Relaxed structures: Fd-3m ZnCr2O4(111) on P3121 GeO2(10-10)

2 cells of ZnCr2O4(111) on 2 of GeO2(10-10), with [10-1] along [0001]; the film is strained by −3.1% and −3.9% in the plane and +2.5% along its normal. The learned potential PET-MAD placed the film on the substrate, for up to three pairs of terminations. DFT then relaxed up to 6 Å on each side of the interface, with the rest of the substrate held and the rest of the film rigid, and the same atoms of each slab alone.

The interface (32 Cr, 30 Ge, 124 O and 16 Zn atoms), relaxed in r2SCAN+rVV10:
202
Lattice="0 5.6507 0 -9.855 0 0 0 0 56" pbc="T T F"
O -5.859 3.271 6.845
O -0.931 3.271 6.845
O -6.404 0.461 6.883
O -1.477 0.461 6.883
Ge -5.705 1.807 7.78
Ge -0.778 1.807 7.78
Ge -6.487 4.598 7.777
Ge -1.559 4.598 7.777
O -8.982 1.37 8.13
O -4.054 1.37 8.13
O -8.132 4.316 8.26
O -3.205 4.316 8.26
Ge -8.937 5.572 9.146
Ge -4.01 5.572 9.146
O -6.392 2.228 9.324
O -1.465 2.228 9.324
O -5.631 4.963 9.305
O -0.703 4.963 9.305
O -8.24 0.395 10.654
O -3.313 0.395 10.654
Ge -7.198 1.8 10.801
Ge -2.271 1.8 10.801
O -8.146 3.216 11.15
O -3.218 3.216 11.15
O -6.095 1.395 12.105
O -1.168 1.395 12.105
O -5.486 4.255 12.457
O -0.559 4.255 12.457
Ge -8.755 3.767 12.691
Ge -3.827 3.767 12.691
Ge -6.291 0 13.148
Ge -1.364 0 13.148
O -7.95 5.162 13.382
O -3.022 5.162 13.382
O -8.559 2.372 13.734
O -3.632 2.372 13.734
O -5.665 0.488 14.701
O -0.737 0.488 14.701
Ge -9.591 1.884 15.053
Ge -4.664 1.884 15.053
O -5.665 3.279 15.405
O -0.737 3.279 15.405
O -8.559 1.395 16.372
O -3.632 1.395 16.372
O -7.95 4.255 16.724
O -3.022 4.255 16.724
Ge -6.291 3.767 16.958
Ge -1.364 3.767 16.958
Ge -8.755 0 17.415
Ge -3.827 0 17.415
O -5.486 5.162 17.649
O -0.559 5.162 17.649
O -6.095 2.372 18.001
O -1.168 2.372 18.001
O -8.129 0.488 18.969
O -3.201 0.488 18.969
Ge -7.128 1.884 19.32
Ge -2.2 1.884 19.32
O -8.129 3.279 19.672
O -3.201 3.279 19.672
O -6.095 1.395 20.64
O -1.168 1.395 20.64
O -5.486 4.255 20.991
O -0.559 4.255 20.991
Ge -8.755 3.767 21.226
Ge -3.827 3.767 21.226
Ge -6.273 0.005 21.681
Ge -1.377 0.016 21.68
O -7.932 5.134 21.94
O -3.032 5.189 21.853
O -8.498 2.301 22.203
O -3.706 2.435 22.326
O -5.608 0.495 23.204
O -0.846 0.623 23.227
Ge -9.348 1.681 23.612
Ge -4.746 1.965 23.64
O -5.886 3.146 24.223
O -0.026 3.223 24.334
O -8.475 0.509 24.623
O -3.011 4.339 24.773
O -3.634 1.472 24.896
Ge -9.057 4.583 25.208
Ge -3.94 5.608 25.66
Ge -6.116 3.657 25.924
O -5.63 5.373 25.982
O -7.845 3.737 26.107
Ge -1.983 3.999 26.185
O -0.51 4.927 26.314
O -2.223 2.53 27.047
O -5.227 2.79 27.092
O -3.109 5.098 27.172
Cr -3.856 3.497 28.324
Zn -1.167 2.189 28.561
Zn -5.606 0.736 28.989
O -4.627 4.801 29.505
O -7.337 0.634 29.59
O -4.562 2.206 29.589
O -2.361 3.544 29.581
O -9.618 1.945 29.691
O -7.159 3.537 29.719
O -2.145 0.762 29.752
Cr -7.992 2.092 30.682
Cr -5.534 3.511 30.739
Cr -3.032 4.961 30.737
Cr -3.044 2.131 30.815
Cr -7.886 4.931 30.761
Cr -0.588 0.783 30.91
O -3.891 3.557 31.833
O -8.78 0.653 31.852
O -6.411 2.217 31.93
O -8.66 3.499 31.941
O -6.409 4.811 31.948
O -3.749 0.696 31.959
O -1.492 2.009 32.028
O -1.509 5.034 31.977
Zn -5.524 0.711 32.706
Zn -0.544 3.551 32.71
Cr -7.176 3.501 33.225
Cr -2.254 0.679 33.259
Zn -8.811 0.692 33.784
Zn -3.891 3.521 33.77
O -0.74 0.72 34.516
O -2.968 1.996 34.514
O -7.935 2.222 34.547
O -5.668 3.546 34.516
O -7.895 4.821 34.514
O -3.008 5.047 34.547
O -5.515 0.719 34.642
O -0.588 3.544 34.642
Cr -3.88 0.712 35.705
Cr -6.345 2.123 35.706
Cr -1.416 2.124 35.705
Cr -8.807 3.537 35.705
Cr -6.343 4.949 35.705
Cr -1.417 4.949 35.706
O -2.245 0.704 36.769
O -7.173 3.529 36.769
O -7.021 0.702 36.895
O -4.752 2.026 36.864
O -9.72 2.252 36.896
O -2.093 3.527 36.895
O -9.68 4.851 36.864
O -4.792 5.078 36.896
Zn -8.798 0.73 37.617
Zn -3.87 3.555 37.617
Cr -5.51 0.733 38.163
Cr -0.582 3.559 38.163
Zn -2.222 0.738 38.711
Zn -7.149 3.564 38.711
O -3.999 0.766 39.432
O -6.227 2.041 39.43
O -8.927 3.591 39.432
O -1.299 4.866 39.43
O -1.339 2.267 39.462
O -6.267 5.092 39.462
O -8.774 0.764 39.557
O -3.847 3.59 39.557
Cr -7.139 0.757 40.62
Cr -9.604 2.169 40.622
Cr -4.675 2.169 40.621
Cr -2.211 3.583 40.62
Cr -9.602 4.994 40.621
Cr -4.676 4.994 40.622
O -5.504 0.749 41.685
O -0.577 3.574 41.685
O -0.424 0.747 41.811
O -8.011 2.071 41.78
O -3.123 2.298 41.812
O -5.352 3.572 41.811
O -3.083 4.896 41.78
O -8.051 5.123 41.812
Zn -2.198 0.772 42.559
Zn -7.132 3.603 42.57
Cr -3.843 3.597 43.047
Cr -8.787 0.802 43.117
Zn -5.572 0.693 43.619
Zn -0.578 3.544 43.605
O -4.585 2.221 44.217
O -4.656 4.822 44.322
O -9.619 5.116 44.338
O -7.296 0.728 44.443
O -9.52 2.071 44.407
O -2.349 3.593 44.367
O -2.174 0.723 44.517
O -7.138 3.594 44.56
Cr -5.474 3.394 45.425
Cr -3.064 2.156 45.458
Cr -8.131 4.936 45.506
Cr -3.131 4.975 45.543
Cr -0.563 0.8 45.596
Cr -7.911 2.108 45.815
O -3.865 0.759 46.525
O -3.927 3.541 46.526
O -8.81 0.674 46.613
O -6.282 2.342 46.741
O -8.61 3.608 46.726
O -1.511 2.066 46.781
O -1.583 5.167 46.923
Zn -0.533 3.637 47.123
Cr -2.517 0.841 47.886
Zn -4.92 1.958 47.931
O -3.565 1.507 49.142

The strained slab of Fd-3m ZnCr2O4(111) alone (32 Cr, 64 O and 16 Zn atoms), relaxed in r2SCAN+rVV10:
112
Lattice="0 5.6507 0 -9.855 0 0 0 0 35.84" pbc="T T F"
O -2.522 2.648 6.97
Cr -3.642 3.337 8.127
Zn -1.186 2.199 8.161
Zn -5.639 0.614 9.008
O -4.648 2.191 9.315
O -4.602 4.742 9.257
O -7.42 0.609 9.354
O -9.702 1.889 9.37
O -2.227 0.716 9.509
O -7.221 3.516 9.47
O -2.319 3.503 9.463
Cr -8.082 2.073 10.42
Cr -5.587 3.489 10.48
Cr -7.97 4.897 10.531
Cr -3.076 4.926 10.524
Cr -0.665 0.767 10.629
Cr -3.104 2.085 10.582
O -8.858 0.644 11.598
O -3.957 3.509 11.598
O -3.827 0.661 11.726
O -6.49 2.194 11.668
O -8.739 3.479 11.694
O -6.473 4.789 11.696
O -1.558 1.974 11.783
O -1.551 5.028 11.752
Zn -5.603 0.695 12.47
Zn -0.621 3.523 12.469
Cr -2.322 0.655 13.022
Cr -7.244 3.475 12.977
Zn -8.883 0.668 13.53
Zn -3.962 3.496 13.531
O -0.811 0.697 14.274
O -3.039 1.972 14.272
O -8.006 2.198 14.304
O -5.739 3.522 14.274
O -7.966 4.797 14.272
O -3.078 5.023 14.304
O -5.586 0.695 14.399
O -0.659 3.521 14.399
Cr -3.95 0.688 15.462
Cr -6.415 2.1 15.464
Cr -1.486 2.1 15.463
Cr -8.878 3.514 15.462
Cr -6.414 4.925 15.463
Cr -1.488 4.925 15.464
O -2.316 0.68 16.527
O -7.243 3.505 16.527
O -4.823 2.002 16.621
O -9.75 4.827 16.621
O -7.091 0.678 16.653
O -9.79 2.229 16.653
O -2.164 3.503 16.653
O -4.863 5.054 16.653
Zn -8.869 0.706 17.374
Zn -3.941 3.531 17.374
Cr -5.58 0.709 17.921
Cr -0.653 3.535 17.921
Zn -2.292 0.715 18.468
Zn -7.22 3.54 18.468
O -4.07 0.742 19.19
O -6.297 2.017 19.188
O -1.41 2.243 19.22
O -8.997 3.567 19.19
O -1.37 4.842 19.188
O -6.337 5.069 19.22
O -8.845 0.74 19.315
O -3.917 3.566 19.315
Cr -7.209 0.733 20.378
Cr -9.674 2.145 20.38
Cr -4.745 2.145 20.378
Cr -2.282 3.559 20.378
Cr -9.673 4.971 20.378
Cr -4.747 4.97 20.38
O -5.575 0.725 21.443
O -0.647 3.55 21.443
O -8.082 2.047 21.537
O -3.154 4.873 21.537
O -0.495 0.723 21.568
O -3.194 2.274 21.569
O -5.422 3.548 21.568
O -8.121 5.099 21.569
Zn -2.268 0.748 22.317
Zn -7.202 3.579 22.328
Cr -3.914 3.574 22.804
Cr -8.858 0.779 22.875
Zn -5.643 0.669 23.377
Zn -0.649 3.521 23.363
O -4.656 2.197 23.974
O -2.42 3.569 24.125
O -4.727 4.798 24.08
O -9.69 5.093 24.095
O -7.367 0.704 24.2
O -9.591 2.047 24.164
O -2.245 0.7 24.274
O -7.208 3.57 24.317
Cr -3.134 2.132 25.215
Cr -5.545 3.37 25.183
Cr -8.201 4.912 25.263
Cr -3.201 4.952 25.3
Cr -0.633 0.776 25.354
Cr -7.981 2.084 25.572
O -3.936 0.735 26.283
O -3.998 3.518 26.284
O -8.881 0.651 26.371
O -1.582 2.042 26.539
O -6.353 2.318 26.499
O -8.681 3.584 26.483
O -1.654 5.143 26.681
Zn -0.604 3.613 26.881
Cr -2.587 0.817 27.643
Zn -4.991 1.934 27.688
O -3.635 1.483 28.9

The interface (32 Cr, 30 Ge, 124 O and 16 Zn atoms), relaxed in r2SCAN+rVV10:
202
Lattice="0 5.6507 0 -9.855 0 0 0 0 56" pbc="T T F"
O -6.404 0.461 6.923
O -1.477 0.461 6.923
O -5.859 3.271 6.886
O -0.931 3.271 6.886
Ge -5.705 1.807 7.821
Ge -0.778 1.807 7.821
Ge -6.487 4.598 7.818
Ge -1.559 4.598 7.818
O -8.982 1.37 8.171
O -4.054 1.37 8.171
O -8.132 4.316 8.301
O -3.205 4.316 8.301
Ge -8.937 5.572 9.186
Ge -4.01 5.572 9.186
O -5.631 4.963 9.346
O -0.703 4.963 9.346
O -6.392 2.228 9.364
O -1.465 2.228 9.364
O -8.24 0.395 10.694
O -3.313 0.395 10.694
Ge -7.198 1.8 10.842
Ge -2.271 1.8 10.842
O -8.146 3.216 11.191
O -3.218 3.216 11.191
O -6.095 1.395 12.146
O -1.168 1.395 12.146
O -5.486 4.255 12.497
O -0.559 4.255 12.497
Ge -8.755 3.767 12.732
Ge -3.827 3.767 12.732
Ge -6.291 0 13.188
Ge -1.364 0 13.188
O -7.95 5.162 13.422
O -3.022 5.162 13.422
O -8.559 2.372 13.774
O -3.632 2.372 13.774
O -5.665 0.488 14.742
O -0.737 0.488 14.742
Ge -9.591 1.884 15.094
Ge -4.664 1.884 15.094
O -5.665 3.279 15.445
O -0.737 3.279 15.445
O -8.559 1.395 16.413
O -3.632 1.395 16.413
O -7.95 4.255 16.765
O -3.022 4.255 16.765
Ge -6.291 3.767 16.999
Ge -1.364 3.767 16.999
Ge -8.755 0 17.456
Ge -3.827 0 17.456
O -5.486 5.162 17.69
O -0.559 5.162 17.69
O -6.095 2.372 18.041
O -1.168 2.372 18.041
O -8.129 0.488 19.009
O -3.201 0.488 19.009
Ge -7.128 1.884 19.361
Ge -2.2 1.884 19.361
O -8.129 3.279 19.713
O -3.201 3.279 19.713
O -6.095 1.395 20.68
O -1.168 1.395 20.68
O -5.486 4.255 21.032
O -0.559 4.255 21.032
Ge -8.755 3.767 21.266
Ge -3.827 3.767 21.266
Ge -6.266 0.024 21.747
Ge -1.376 5.64 21.69
O -7.92 5.161 21.933
O -3.035 5.168 21.925
O -3.602 2.316 22.178
O -8.647 2.46 22.462
O -0.622 0.316 23.209
O -5.694 0.658 23.286
Ge -4.384 1.777 23.629
Ge -9.654 1.76 23.716
O -0.952 2.942 24.327
O -3.091 0.876 24.363
O -4.693 3.259 24.509
O -7.152 4.452 24.928
O -8.869 1.149 25.158
Ge -5.616 4.106 25.74
Ge -8.374 5.283 25.897
Ge -3.06 0.372 26.016
Ge -1.195 3.25 26.044
O -4.8 0 26.338
O -2.428 4.44 26.317
O -9.543 4.072 26.533
O -2.095 1.739 26.793
O -5.955 3.116 27.114
O -7.478 0.166 27.281
Cr -6.181 1.455 28.25
Zn -6.941 4.317 28.459
Zn -2.671 1.653 28.864
O -4.563 1.542 29.332
O -6.836 2.751 29.511
O -1.733 3.137 29.509
O -1.853 0.112 29.603
O -6.725 0.19 29.616
O -4.401 4.35 29.611
O -9.31 1.528 29.674
Cr -2.727 4.39 30.578
Cr -5.131 0.125 30.689
Cr -0.383 0.245 30.707
Cr -7.704 1.497 30.732
Cr -5.183 2.946 30.653
Cr -0.334 2.882 30.708
O -1.088 4.38 31.721
O -6.004 1.541 31.76
O -3.601 3.052 31.805
O -8.575 0.2 31.88
O -8.564 2.836 31.877
O -5.841 4.361 31.871
O -3.591 5.648 31.881
O -0.949 1.576 31.963
Zn -2.777 1.545 32.635
Zn -7.623 4.347 32.605
Cr -4.33 4.332 33.139
Cr -9.256 1.51 33.174
Zn -5.973 1.499 33.685
Zn -1.049 4.326 33.662
O -0.124 0.194 34.426
O -7.751 1.469 34.429
O -5.051 3.019 34.426
O -2.824 4.294 34.429
O -0.164 2.793 34.459
O -5.091 5.618 34.459
O -2.671 1.47 34.554
O -7.599 4.296 34.554
Cr -8.427 0.066 35.617
Cr -3.501 0.066 35.619
Cr -1.036 1.477 35.617
Cr -8.428 2.891 35.619
Cr -3.499 2.891 35.617
Cr -5.963 4.303 35.617
O -9.256 1.486 36.681
O -4.329 4.311 36.681
O -1.908 0.164 36.776
O -4.176 1.488 36.807
O -1.948 2.762 36.808
O -6.836 2.989 36.776
O -9.104 4.313 36.807
O -6.875 5.588 36.808
Zn -5.954 1.46 37.529
Zn -1.026 4.285 37.529
Cr -2.665 1.456 38.075
Cr -7.593 4.282 38.075
Zn -9.233 1.451 38.623
Zn -4.305 4.277 38.623
O -3.383 0.149 39.342
O -1.155 1.424 39.344
O -8.31 2.974 39.342
O -6.082 4.249 39.344
O -3.422 2.748 39.374
O -8.35 5.573 39.374
O -5.93 1.425 39.469
O -1.003 4.251 39.469
Cr -6.759 0.021 40.534
Cr -1.83 0.021 40.533
Cr -4.294 1.432 40.533
Cr -6.758 2.846 40.533
Cr -1.832 2.846 40.534
Cr -9.222 4.258 40.533
O -2.66 1.441 41.597
O -7.587 4.266 41.597
O -5.167 0.118 41.692
O -7.435 1.443 41.723
O -5.207 2.717 41.724
O -0.239 2.944 41.692
O -2.508 4.268 41.723
O -0.279 5.543 41.724
Zn -9.216 1.415 42.482
Zn -4.284 4.242 42.465
Cr -5.942 1.393 43.011
Cr -0.997 4.24 42.972
Zn -2.603 1.4 43.537
Zn -7.468 4.226 43.511
O -9.281 4.241 44.139
O -4.388 1.371 44.227
O -1.676 2.922 44.237
O -6.663 0.112 44.319
O -6.65 2.693 44.31
O -1.711 5.552 44.33
O -9.238 1.399 44.45
O -4.215 4.281 44.442
Cr -5.044 2.784 45.395
Cr -0.04 2.908 45.383
Cr -0.043 5.55 45.41
Cr -2.536 4.193 45.466
Cr -5.085 5.641 45.475
Cr -7.519 1.401 45.661
O -0.936 4.217 46.431
O -5.79 1.395 46.533
O -3.426 2.847 46.472
O -8.498 0.109 46.608
O -8.511 2.682 46.596
O -5.734 4.203 46.683
Zn -7.592 4.215 47.002
O -3.502 5.507 46.972
Cr -4.184 4.005 47.824
Zn -3.918 1.429 47.899
O -4.236 2.797 49.111

The strained slab of Fd-3m ZnCr2O4(111) alone (32 Cr, 64 O and 16 Zn atoms), relaxed in r2SCAN+rVV10:
112
Lattice="0 5.6507 0 -9.855 0 0 0 0 35.84" pbc="T T F"
O -6.097 3.158 6.939
Cr -6.09 1.874 8.136
Zn -6.378 4.484 8.181
Zn -2.715 1.588 8.97
O -6.769 0.308 9.227
O -4.575 1.583 9.284
O -1.813 0.044 9.406
O -1.788 3.116 9.38
O -9.341 1.554 9.51
O -6.874 2.953 9.478
O -4.469 4.392 9.454
Cr -2.755 4.396 10.436
Cr -5.23 0.16 10.527
Cr -7.724 1.547 10.519
Cr -0.372 0.245 10.553
Cr -0.355 2.895 10.55
Cr -5.236 3.001 10.57
O -6.062 1.563 11.611
O -1.116 4.391 11.571
O -3.659 0.041 11.693
O -8.582 0.23 11.695
O -8.586 2.835 11.721
O -3.63 3.084 11.682
O -0.981 1.576 11.795
O -5.895 4.413 11.751
Zn -2.806 1.558 12.485
Zn -7.683 4.364 12.455
Cr -9.284 1.529 13.014
Cr -4.365 4.371 12.991
Zn -6.008 1.523 13.537
Zn -1.08 4.349 13.513
O -0.156 0.22 14.272
O -7.783 1.495 14.274
O -0.196 2.819 14.304
O -5.083 3.045 14.272
O -2.856 4.32 14.274
O -5.123 5.644 14.304
O -2.703 1.496 14.399
O -7.631 4.322 14.399
Cr -8.459 0.091 15.463
Cr -3.533 0.092 15.464
Cr -1.068 1.503 15.462
Cr -8.46 2.917 15.464
Cr -3.531 2.917 15.463
Cr -5.995 4.329 15.462
O -9.288 1.512 16.527
O -4.361 4.337 16.527
O -1.94 0.189 16.621
O -6.868 3.015 16.621
O -4.208 1.514 16.653
O -1.98 2.788 16.653
O -9.136 4.339 16.653
O -6.907 5.614 16.653
Zn -5.986 1.485 17.374
Zn -1.058 4.311 17.374
Cr -2.697 1.482 17.921
Cr -7.625 4.307 17.921
Zn -9.265 1.477 18.468
Zn -4.337 4.302 18.468
O -3.415 0.174 19.188
O -1.187 1.45 19.19
O -3.454 2.774 19.22
O -8.342 3 19.188
O -6.114 4.275 19.19
O -8.382 5.599 19.22
O -5.962 1.451 19.315
O -1.035 4.276 19.315
Cr -6.791 0.047 20.38
Cr -1.862 0.046 20.378
Cr -4.326 1.458 20.378
Cr -6.79 2.872 20.378
Cr -1.864 2.872 20.38
Cr -9.254 4.283 20.378
O -2.692 1.466 21.443
O -7.619 4.292 21.443
O -5.199 0.144 21.537
O -0.271 2.97 21.537
O -7.467 1.468 21.568
O -5.239 2.743 21.569
O -2.54 4.294 21.568
O -0.311 5.568 21.569
Zn -9.248 1.441 22.327
Zn -4.316 4.268 22.311
Cr -1.029 4.265 22.818
Cr -5.974 1.419 22.856
Zn -2.635 1.426 23.382
Zn -7.5 4.252 23.356
O -9.313 4.267 23.984
O -4.42 1.397 24.072
O -1.708 2.948 24.082
O -6.695 0.138 24.164
O -6.682 2.719 24.155
O -1.743 5.578 24.175
O -9.27 1.424 24.295
O -4.247 4.307 24.287
Cr -5.076 2.809 25.24
Cr -0.072 2.933 25.228
Cr -5.117 0.016 25.32
Cr -2.568 4.219 25.311
Cr -0.075 5.576 25.256
Cr -7.551 1.427 25.506
O -3.458 2.872 26.318
O -0.968 4.243 26.276
O -5.822 1.421 26.378
O -8.543 2.708 26.442
O -8.53 0.135 26.453
O -5.766 4.229 26.528
Zn -7.624 4.24 26.847
O -3.534 5.533 26.818
Zn -3.95 1.454 27.745
Cr -4.216 4.031 27.669
O -4.268 2.823 28.956

The interface (32 Cr, 30 Ge, 124 O and 16 Zn atoms), relaxed in r2SCAN+rVV10:
202
Lattice="0 5.6507 0 -9.855 0 0 0 0 56" pbc="T T F"
O -8.572 1.756 6.586
O -3.645 1.756 6.586
O -7.975 4.441 6.99
O -3.048 4.441 6.99
Ge -8.735 0.377 7.467
Ge -3.807 0.377 7.467
Ge -6.495 4.082 7.727
Ge -1.567 4.082 7.727
O -5.455 5.41 7.84
O -0.527 5.41 7.84
O -6.064 2.586 8.42
O -1.136 2.586 8.42
O -8.028 0.457 9.143
O -3.101 0.457 9.143
Ge -7.145 1.862 9.637
Ge -2.217 1.862 9.637
O -8.128 3.269 10.002
O -3.201 3.269 10.002
O -6.102 1.383 10.948
O -1.175 1.383 10.948
O -5.481 4.265 11.305
O -0.553 4.265 11.305
Ge -8.756 3.767 11.553
Ge -3.828 3.767 11.553
Ge -6.291 0 12.003
Ge -1.364 0 12.003
O -7.95 5.162 12.237
O -3.022 5.162 12.237
O -8.559 2.372 12.589
O -3.632 2.372 12.589
O -5.665 0.488 13.557
O -0.737 0.488 13.557
Ge -9.591 1.884 13.908
Ge -4.664 1.884 13.908
O -5.665 3.279 14.26
O -0.737 3.279 14.26
O -8.559 1.395 15.228
O -3.632 1.395 15.228
O -7.95 4.255 15.579
O -3.022 4.255 15.579
Ge -6.291 3.767 15.814
Ge -1.364 3.767 15.814
Ge -8.755 0 16.27
Ge -3.827 0 16.27
O -5.486 5.162 16.505
O -0.559 5.162 16.505
O -6.095 2.372 16.856
O -1.168 2.372 16.856
O -8.129 0.488 17.824
O -3.201 0.488 17.824
Ge -7.128 1.884 18.176
Ge -2.2 1.884 18.176
O -8.129 3.279 18.527
O -3.201 3.279 18.527
O -6.095 1.395 19.495
O -1.168 1.395 19.495
O -5.486 4.255 19.847
O -0.559 4.255 19.847
Ge -8.755 3.767 20.081
Ge -3.827 3.767 20.081
Ge -6.291 0 20.538
Ge -1.364 0 20.538
O -7.95 5.162 20.772
O -3.022 5.162 20.772
O -8.559 2.372 21.124
O -3.632 2.372 21.124
O -5.638 0.451 22.08
O -0.734 0.483 22.088
Ge -9.54 1.834 22.45
Ge -4.595 1.798 22.472
O -0.61 3.315 22.683
O -5.594 3.015 23.229
O -3.422 1.173 23.584
O -8.425 1.281 23.683
Ge -1.207 3.686 24.272
O -2.908 4.092 24.29
O -7.842 4.176 24.354
Ge -6.209 3.7 24.706
Ge -3.694 5.579 24.767
Ge -8.63 0.007 24.871
O -0.953 2.091 24.959
O -0.434 5.079 24.98
O -5.352 5.177 25.066
O -6.141 2.763 26.225
O -3.223 0.674 26.273
O -7.897 0.549 26.367
Ge -1.71 1.551 26.439
Ge -7.537 2.129 27.107
O -2.077 3.132 27.147
O -9.006 3.042 27.218
O -0.742 0.466 27.351
Cr -0.785 4.298 28.216
Zn -3.584 3.154 28.298
Zn -9.466 1.466 28.639
O -7.371 1.568 28.923
O -5.036 2.771 29.372
O -2.392 4.385 29.372
O -7.55 4.354 29.481
O -2.638 1.56 29.573
O -0.255 2.991 29.582
O -0.134 5.549 29.6
Cr -6.837 0.132 30.431
Cr -6.687 2.911 30.361
Cr -1.794 0.103 30.594
Cr -4.231 1.592 30.624
Cr -1.811 2.956 30.66
Cr -9.125 4.261 30.658
O -5.926 1.485 31.535
O -6.064 4.365 31.6
O -8.186 2.946 31.737
O -0.943 4.346 31.707
O -8.232 5.645 31.723
O -3.389 0.203 31.76
O -1.12 1.509 31.811
O -3.42 2.812 31.819
Zn -9.19 1.5 32.487
Zn -4.346 4.369 32.48
Cr -2.625 1.488 33.047
Cr -7.515 4.305 32.993
Zn -5.909 1.497 33.506
Zn -0.976 4.322 33.608
O -1.854 0.203 34.325
O -4.122 1.526 34.295
O -1.894 2.802 34.293
O -6.782 3.028 34.325
O -9.049 4.352 34.295
O -6.821 5.627 34.293
O -9.201 1.525 34.42
O -4.274 4.351 34.42
Cr -8.373 0.104 35.483
Cr -3.445 0.104 35.485
Cr -0.982 1.518 35.483
Cr -8.372 2.93 35.485
Cr -3.446 2.93 35.483
Cr -5.91 4.343 35.483
O -2.617 1.51 36.548
O -7.544 4.335 36.548
O -5.037 0.007 36.642
O -0.11 2.832 36.642
O -0.07 0.233 36.674
O -7.696 1.508 36.673
O -4.997 3.059 36.674
O -2.769 4.333 36.673
Zn -5.919 1.536 37.395
Zn -0.991 4.361 37.395
Cr -9.207 1.539 37.942
Cr -4.28 4.365 37.942
Zn -2.64 1.544 38.489
Zn -7.567 4.37 38.489
O -3.563 0.022 39.209
O -8.45 0.248 39.241
O -0.863 1.572 39.211
O -8.49 2.847 39.209
O -3.523 3.073 39.241
O -5.79 4.397 39.211
O -5.943 1.57 39.336
O -1.015 4.396 39.336
Cr -5.115 0.15 40.399
Cr -0.186 0.149 40.4
Cr -7.578 1.563 40.399
Cr -5.113 2.975 40.4
Cr -0.187 2.975 40.399
Cr -2.651 4.389 40.399
O -9.213 1.555 41.464
O -4.285 4.38 41.464
O -1.778 0.052 41.558
O -6.666 0.278 41.59
O -4.438 1.553 41.589
O -6.706 2.877 41.558
O -1.739 3.104 41.59
O -9.365 4.378 41.589
Zn -2.664 1.578 42.338
Zn -7.585 4.409 42.349
Cr -1.019 4.403 42.825
Cr -5.929 1.609 42.895
Zn -9.144 1.499 43.398
Zn -4.284 4.35 43.383
O -0.277 3.027 43.995
O -5.098 0.272 44.116
O -2.513 4.399 44.145
O -0.205 5.628 44.101
O -7.421 1.534 44.221
O -5.197 2.877 44.185
O -2.688 1.529 44.295
O -7.579 4.4 44.338
Cr -1.798 2.962 45.236
Cr -9.242 4.2 45.203
Cr -6.586 0.091 45.284
Cr -1.731 0.131 45.321
Cr -4.299 1.606 45.375
Cr -6.806 2.914 45.593
O -0.997 1.565 46.304
O -0.935 4.347 46.304
O -5.907 1.481 46.392
O -8.434 3.148 46.52
O -6.106 4.414 46.504
O -3.351 2.872 46.56
O -3.279 0.323 46.701
Zn -4.328 4.443 46.901
Cr -2.345 1.647 47.664
Zn -9.797 2.764 47.709
O -1.297 2.313 48.921
